Relaxed structures from a DFT study of these cases:
- tricarbonyl(2,3-dimethylbutadiene)ruthenium adsorbed on a full inhibitor layer of acetic acid (bound by AcOH → C2H3O2* + ½ H2; 5.6 per nm²) on bare TiN(100)
- the reaction Ru(dmbd)(CO)3 → Ru(dmbd)(CO)2* + CO* (Ru(dmbd)(CO)3 = tricarbonyl(2,3-dimethylbutadiene)ruthenium) at a full inhibitor layer of acetic acid (bound by AcOH → C2H3O2* + ½ H2; 5.6 per nm²) on bare TiN(100)
- the reaction [C2H3O2]* + Ru(dmbd)(CO)3 → [C2H3O2]Ru(dmbd)(CO)2* + CO (Ru(dmbd)(CO)3 = tricarbonyl(2,3-dimethylbutadiene)ruthenium) at a full inhibitor layer of acetic acid (bound by AcOH → C2H3O2* + ½ H2; 5.6 per nm²) on bare TiN(100)
- the reaction Ru(dmbd)(CO)3 → Ru(CO)3* + dmbd* (Ru(dmbd)(CO)3 = tricarbonyl(2,3-dimethylbutadiene)ruthenium) at a full inhibitor layer of acetic acid (bound by AcOH → C2H3O2* + ½ H2; 5.6 per nm²) on bare TiN(100)
- tricarbonyl(2,3-dimethylbutadiene)ruthenium adsorbed on a full inhibitor layer of acetic acid (bound by AcOH → C2H3O2* + ½ H2; 5.6 per nm²), less one molecule per cell, on bare TiN(100)
- the reaction Ru(dmbd)(CO)3 → Ru(dmbd)(CO)2* + CO* (Ru(dmbd)(CO)3 = tricarbonyl(2,3-dimethylbutadiene)ruthenium) at a full inhibitor layer of acetic acid (bound by AcOH → C2H3O2* + ½ H2; 5.6 per nm²), less one molecule per cell, on bare TiN(100)
- the reaction [C2H3O2]* + Ru(dmbd)(CO)3 → [C2H3O2]Ru(dmbd)(CO)2* + CO (Ru(dmbd)(CO)3 = tricarbonyl(2,3-dimethylbutadiene)ruthenium) at a full inhibitor layer of acetic acid (bound by AcOH → C2H3O2* + ½ H2; 5.6 per nm²), less one molecule per cell, on bare TiN(100)

They can include metastable forms and reference structures, such as a clean host or a free molecule. Learned potentials proposed many of the starting structures, and made any amorphous part.

A slab (C27H37N80O21RuTi80), relaxed in r2SCAN+rVV10 with the first 80 atoms held:
246
Lattice="13.3585 0 0 0 13.3585 0 0 0 27.5" pbc="T T F"
N 0 0 6
N 6.679 0 6
Ti 4.676 0.668 6
Ti 11.355 0.668 6
N 2.672 1.336 6
N 9.351 1.336 6
Ti 0.668 2.004 6
Ti 7.347 2.004 6
N 5.343 2.672 6
N 12.023 2.672 6
Ti 3.34 3.34 6
Ti 10.019 3.34 6
N 1.336 4.008 6
N 8.015 4.008 6
Ti 6.011 4.676 6
Ti 12.691 4.676 6
N 4.008 5.343 6
N 10.687 5.343 6
Ti 2.004 6.011 6
Ti 8.683 6.011 6
N 0 6.679 6
N 6.679 6.679 6
Ti 4.676 7.347 6
Ti 11.355 7.347 6
N 2.672 8.015 6
N 9.351 8.015 6
Ti 0.668 8.683 6
Ti 7.347 8.683 6
N 5.343 9.351 6
N 12.023 9.351 6
Ti 3.34 10.019 6
Ti 10.019 10.019 6
N 1.336 10.687 6
N 8.015 10.687 6
Ti 6.011 11.355 6
Ti 12.691 11.355 6
N 4.008 12.023 6
N 10.687 12.023 6
Ti 2.004 12.691 6
Ti 8.683 12.691 6
Ti 0 0 8.112
Ti 6.679 0 8.112
N 4.676 0.668 8.112
N 11.355 0.668 8.112
Ti 2.672 1.336 8.112
Ti 9.351 1.336 8.112
N 0.668 2.004 8.112
N 7.347 2.004 8.112
Ti 5.343 2.672 8.112
Ti 12.023 2.672 8.112
N 3.34 3.34 8.112
N 10.019 3.34 8.112
Ti 1.336 4.008 8.112
Ti 8.015 4.008 8.112
N 6.011 4.676 8.112
N 12.691 4.676 8.112
Ti 4.008 5.343 8.112
Ti 10.687 5.343 8.112
N 2.004 6.011 8.112
N 8.683 6.011 8.112
Ti 0 6.679 8.112
Ti 6.679 6.679 8.112
N 4.676 7.347 8.112
N 11.355 7.347 8.112
Ti 2.672 8.015 8.112
Ti 9.351 8.015 8.112
N 0.668 8.683 8.112
N 7.347 8.683 8.112
Ti 5.343 9.351 8.112
Ti 12.023 9.351 8.112
N 3.34 10.019 8.112
N 10.019 10.019 8.112
Ti 1.336 10.687 8.112
Ti 8.015 10.687 8.112
N 6.011 11.355 8.112
N 12.691 11.355 8.112
Ti 4.008 12.023 8.112
Ti 10.687 12.023 8.112
N 2.004 12.691 8.112
N 8.683 12.691 8.112
Ti 4.68 0.668 10.219
N 9.354 1.33 10.248
Ti 0.653 2.013 10.243
Ti 7.342 1.998 10.219
N 5.345 2.672 10.246
N 12.022 2.671 10.217
Ti 3.346 3.345 10.217
Ti 6.014 4.677 10.21
Ti 1.999 6.014 10.226
Ti 8.681 6 10.225
Ti 11.362 7.338 10.228
Ti 4.666 7.356 10.222
Ti 0.667 8.696 10.227
Ti 7.348 8.679 10.226
Ti 3.339 10.023 10.231
Ti 10.014 10.01 10.223
Ti 6.012 11.353 10.217
Ti 12.685 11.359 10.221
N 4.005 12.025 10.248
Ti 2.001 12.701 10.219
Ti 8.677 12.669 10.236
N 0.001 0.003 10.259
Ti 11.37 0.669 10.252
N 2.672 1.343 10.25
Ti 10.037 3.349 10.255
N 1.337 4.009 10.261
N 8.019 3.999 10.253
Ti 12.688 4.665 10.27
N 4.008 5.349 10.25
N 10.689 5.343 10.265
N 0.002 6.681 10.261
N 6.677 6.679 10.252
N 2.667 8.021 10.259
N 9.351 8.006 10.258
N 5.342 9.352 10.256
N 12.019 9.35 10.256
N 1.337 10.694 10.258
N 8.013 10.679 10.256
N 10.683 12.021 10.259
N 6.681 13.354 10.258
Ti 9.349 1.311 12.243
N 6.013 4.673 12.242
N 6.01 11.354 12.245
N 4.671 0.7 12.279
N 0.674 1.991 12.297
N 7.36 1.967 12.292
Ti 5.358 2.678 12.346
Ti 12.016 2.681 12.323
N 3.377 3.358 12.28
N 2.022 5.993 12.289
N 8.653 5.988 12.298
N 4.66 7.377 12.287
N 11.377 7.36 12.299
N 7.354 8.645 12.289
N 0.655 8.723 12.294
N 9.986 9.993 12.286
N 12.687 11.36 12.251
Ti 4.004 12.033 12.349
N 2.03 12.717 12.283
Ti 13.356 -0.001 12.374
N 11.345 0.649 12.378
Ti 2.677 1.355 12.361
N 9.995 3.333 12.367
Ti 1.365 4.005 12.373
Ti 8.021 3.988 12.359
N 12.706 4.704 12.365
Ti 4.017 5.353 12.353
Ti 10.676 5.353 12.387
Ti 0.007 6.676 12.383
Ti 6.671 6.664 12.359
Ti 2.661 8.039 12.376
Ti 9.342 7.994 12.371
Ti 5.34 9.355 12.367
Ti 12.019 9.358 12.364
N 3.338 10.029 12.36
Ti 1.338 10.709 12.372
Ti 8.013 10.673 12.372
Ti 10.684 12.017 12.378
N 8.676 12.682 12.378
Ti 6.667 13.345 12.374
O 4.257 12.237 14.345
O 2.613 1.689 14.394
O 5.663 2.814 14.391
C 12.213 3.014 14.448
O 1.649 3.72 14.387
O 7.704 3.765 14.401
O 4.313 5.541 14.372
O 10.485 5.666 14.401
O 6.328 6.537 14.389
O 0.329 6.86 14.389
O 9.464 7.669 14.4
O 2.338 7.869 14.389
O 5.689 9.482 14.381
O 11.823 9.65 14.376
O 7.714 10.456 14.39
O 1.204 11.062 14.386
O 10.803 11.651 14.396
O 0.199 13.072 14.392
O 6.273 13.226 14.416
H 8.894 0.996 14.999
C 2.199 2.74 14.966
C 6.701 3.243 14.965
C 5.272 6.126 14.953
C 9.943 6.651 14.98
C 1.334 7.364 14.969
C 6.737 9.889 14.96
C 11.243 10.608 14.963
C 0.773 12.098 14.966
C 5.201 12.814 14.955
H 10.648 0.853 15.19
O 12.409 3.355 15.513
C 9.741 1.278 15.637
H 9.829 2.365 15.644
H 8.004 12.745 16.287
C 5.123 6.388 16.423
C 6.843 9.65 16.437
C 11.03 10.487 16.442
C 0.984 12.205 16.447
C 5 13.042 16.42
H 4.52 0.661 16.527
C 2.398 2.837 16.45
C 6.752 3.109 16.468
C 9.825 6.576 16.474
C 1.348 7.328 16.469
H 4.682 7.384 16.519
H 3.458 3.042 16.627
H 7.317 8.672 16.565
H 10.01 10.117 16.584
H 1.926 12.741 16.594
H 6.868 2.021 16.678
H 8.925 5.998 16.704
H 1.81 6.384 16.773
H 4.333 12.287 16.833
H 2.16 1.887 16.927
H 5.807 3.41 16.917
H 1.799 3.64 16.871
H 7.575 3.691 16.874
H 4.446 5.669 16.879
H 10.679 6.049 16.895
H 6.09 6.392 16.924
H 0.333 7.349 16.859
H 9.722 7.567 16.909
H 1.943 8.148 16.866
H 5.857 9.616 16.894
H 11.729 9.776 16.878
H 7.47 10.403 16.909
H 1.076 11.22 16.899
H 11.095 11.461 16.924
H 0.186 12.782 16.91
C 9.542 0.684 17.002
H 5.943 13.066 16.958
C 8.547 13.038 17.18
H 10.945 3.087 17.39
H 12.177 1.938 17.879
H 8.697 12.244 17.903
C 11.184 2.325 18.128
C 10.173 1.22 18.161
Ru 8.028 1.441 18.456
H 11.251 2.801 19.107
C 6.542 0.667 19.322
C 9.716 0.645 19.416
C 8.066 2.993 19.503
H 9.636 12.925 19.52
O 5.737 0.107 19.927
O 8.119 3.956 20.136
H 10.066 1.131 20.321

A slab (C27H37N80O21RuTi80), relaxed in r2SCAN+rVV10 with the first 80 atoms held:
246
Lattice="13.3585 0 0 0 13.3585 0 0 0 27.5" pbc="T T F"
N 0 0 6
N 6.679 0 6
Ti 4.676 0.668 6
Ti 11.355 0.668 6
N 2.672 1.336 6
N 9.351 1.336 6
Ti 0.668 2.004 6
Ti 7.347 2.004 6
N 5.343 2.672 6
N 12.023 2.672 6
Ti 3.34 3.34 6
Ti 10.019 3.34 6
N 1.336 4.008 6
N 8.015 4.008 6
Ti 6.011 4.676 6
Ti 12.691 4.676 6
N 4.008 5.343 6
N 10.687 5.343 6
Ti 2.004 6.011 6
Ti 8.683 6.011 6
N 0 6.679 6
N 6.679 6.679 6
Ti 4.676 7.347 6
Ti 11.355 7.347 6
N 2.672 8.015 6
N 9.351 8.015 6
Ti 0.668 8.683 6
Ti 7.347 8.683 6
N 5.343 9.351 6
N 12.023 9.351 6
Ti 3.34 10.019 6
Ti 10.019 10.019 6
N 1.336 10.687 6
N 8.015 10.687 6
Ti 6.011 11.355 6
Ti 12.691 11.355 6
N 4.008 12.023 6
N 10.687 12.023 6
Ti 2.004 12.691 6
Ti 8.683 12.691 6
Ti 0 0 8.112
Ti 6.679 0 8.112
N 4.676 0.668 8.112
N 11.355 0.668 8.112
Ti 2.672 1.336 8.112
Ti 9.351 1.336 8.112
N 0.668 2.004 8.112
N 7.347 2.004 8.112
Ti 5.343 2.672 8.112
Ti 12.023 2.672 8.112
N 3.34 3.34 8.112
N 10.019 3.34 8.112
Ti 1.336 4.008 8.112
Ti 8.015 4.008 8.112
N 6.011 4.676 8.112
N 12.691 4.676 8.112
Ti 4.008 5.343 8.112
Ti 10.687 5.343 8.112
N 2.004 6.011 8.112
N 8.683 6.011 8.112
Ti 0 6.679 8.112
Ti 6.679 6.679 8.112
N 4.676 7.347 8.112
N 11.355 7.347 8.112
Ti 2.672 8.015 8.112
Ti 9.351 8.015 8.112
N 0.668 8.683 8.112
N 7.347 8.683 8.112
Ti 5.343 9.351 8.112
Ti 12.023 9.351 8.112
N 3.34 10.019 8.112
N 10.019 10.019 8.112
Ti 1.336 10.687 8.112
Ti 8.015 10.687 8.112
N 6.011 11.355 8.112
N 12.691 11.355 8.112
Ti 4.008 12.023 8.112
Ti 10.687 12.023 8.112
N 2.004 12.691 8.112
N 8.683 12.691 8.112
Ti 4.673 0.671 10.221
Ti 11.355 0.655 10.248
N 9.354 1.33 10.241
Ti 0.674 2.008 10.228
Ti 7.353 1.996 10.217
N 5.348 2.671 10.246
Ti 3.345 3.349 10.218
Ti 10.02 3.344 10.242
Ti 6.018 4.675 10.21
Ti 12.695 4.681 10.248
Ti 2 6.014 10.229
Ti 8.685 5.999 10.22
N 6.675 6.678 10.249
Ti 11.362 7.338 10.228
Ti 4.662 7.359 10.222
Ti 0.669 8.693 10.234
Ti 7.345 8.675 10.221
Ti 3.337 10.027 10.24
Ti 10.014 10.011 10.221
Ti 6.007 11.352 10.215
Ti 12.689 11.357 10.219
Ti 2.007 12.698 10.231
Ti 8.68 12.677 10.23
N 6.679 13.355 10.248
N 0.001 0.004 10.253
N 2.675 1.343 10.251
N 12.024 2.67 10.255
N 1.338 4.01 10.259
N 8.018 3.999 10.252
N 10.69 5.34 10.262
N 4.01 5.35 10.251
N 0.004 6.683 10.263
N 2.666 8.023 10.262
N 9.351 8.005 10.254
N 12.021 9.349 10.257
N 5.339 9.352 10.255
N 1.337 10.695 10.265
N 8.011 10.679 10.253
N 4.007 12.026 10.259
N 10.683 12.016 10.253
N 6.014 4.674 12.241
N 6.011 11.353 12.247
Ti 13.345 0.007 12.337
N 4.674 0.701 12.284
Ti 9.35 1.308 12.284
N 0.659 1.999 12.306
N 7.358 1.972 12.279
Ti 12.03 2.667 12.285
N 3.382 3.358 12.276
N 2.022 5.995 12.29
N 8.65 5.986 12.281
N 4.659 7.377 12.287
N 11.376 7.354 12.298
N 7.352 8.644 12.282
N 0.653 8.726 12.307
N 9.984 9.987 12.277
N 12.683 11.364 12.255
N 2.026 12.726 12.307
N 8.674 12.669 12.342
N 11.353 0.65 12.367
Ti 2.676 1.353 12.357
Ti 5.36 2.678 12.351
N 10.022 3.329 12.363
Ti 1.357 4.004 12.368
Ti 8.017 3.989 12.36
N 12.699 4.675 12.372
Ti 10.685 5.338 12.378
Ti 4.02 5.355 12.353
Ti 0.004 6.675 12.386
Ti 6.673 6.665 12.35
Ti 2.656 8.042 12.382
Ti 9.343 7.993 12.357
Ti 5.338 9.352 12.363
Ti 12.029 9.354 12.366
N 3.337 10.035 12.372
Ti 1.326 10.729 12.372
Ti 8.004 10.671 12.362
Ti 4.019 12.041 12.368
Ti 10.684 12.003 12.36
Ti 6.681 13.352 12.351
O 2.633 1.689 14.402
O 5.687 2.802 14.389
O 1.707 3.737 14.377
O 7.708 3.789 14.386
O 4.331 5.539 14.383
O 10.415 5.643 14.367
O 6.345 6.54 14.379
O 0.334 6.858 14.382
O 9.406 7.647 14.399
O 2.347 7.857 14.399
O 5.679 9.47 14.382
O 11.778 9.621 14.372
O 7.706 10.443 14.384
O 1.175 11.191 14.405
O 10.725 11.603 14.378
O 4.353 12.257 14.402
O 6.377 13.234 14.37
O 0.142 13.185 14.503
O 9.367 1.225 14.589
C 11.039 10.499 14.909
C 10.454 1.224 15.035
C 2.282 2.773 14.953
C 6.737 3.217 14.959
C 5.3 6.119 14.953
C 9.835 6.595 14.956
C 1.351 7.322 14.97
C 6.725 9.886 14.957
C 0.908 12.267 14.988
C 5.352 12.795 14.962
C 12.415 3.145 15.157
O 12.53 4.252 15.445
Ru 12.074 1.301 15.714
H 9.731 9.354 16.035
H 2.673 12.417 16.062
C 10.443 10.157 16.239
C 1.61 12.501 16.291
C 2.6 2.96 16.41
C 6.868 2.982 16.438
C 5.18 6.365 16.43
C 9.612 6.415 16.43
C 6.821 9.676 16.441
H 3.485 3.601 16.452
H 8.794 5.697 16.539
C 1.398 7.19 16.463
H 4.649 7.314 16.547
C 5.313 12.945 16.458
H 7.491 2.092 16.569
H 7.325 8.717 16.596
H 1.404 0.123 16.712
H 4.739 0.49 16.68
H 1.92 6.255 16.688
H 9.916 11.008 16.659
H 11.73 12.178 16.765
H 2.822 2.015 16.9
H 5.899 2.804 16.899
H 1.785 3.481 16.914
H 7.38 3.817 16.915
H 4.591 5.587 16.911
H 10.5 5.976 16.886
H 6.161 6.456 16.893
H 0.392 7.127 16.872
H 9.342 7.346 16.921
H 1.957 8.013 16.904
H 5.831 9.618 16.887
H 11.202 9.775 16.923
H 7.419 10.457 16.906
H 4.808 12.099 16.92
H 6.318 13.064 16.857
H 10.533 3.158 16.982
H 1.352 11.718 17.006
C 11.863 13.184 17.163
C 11.223 2.372 17.307
H 12.894 13.222 17.562
H 12.094 2.907 17.733
C 10.924 0.183 18.267
C 10.611 1.487 18.341
H 9.853 11.739 18.744
H 8.9 2.637 18.925
C 10.504 12.474 19.227
O 0.534 1.576 19.349
C 9.772 2.157 19.382
H 11.378 11.919 19.584
H 10.338 2.956 19.875
C 13.089 1.309 20.097
H 9.979 12.867 20.097
H 9.417 1.474 20.152
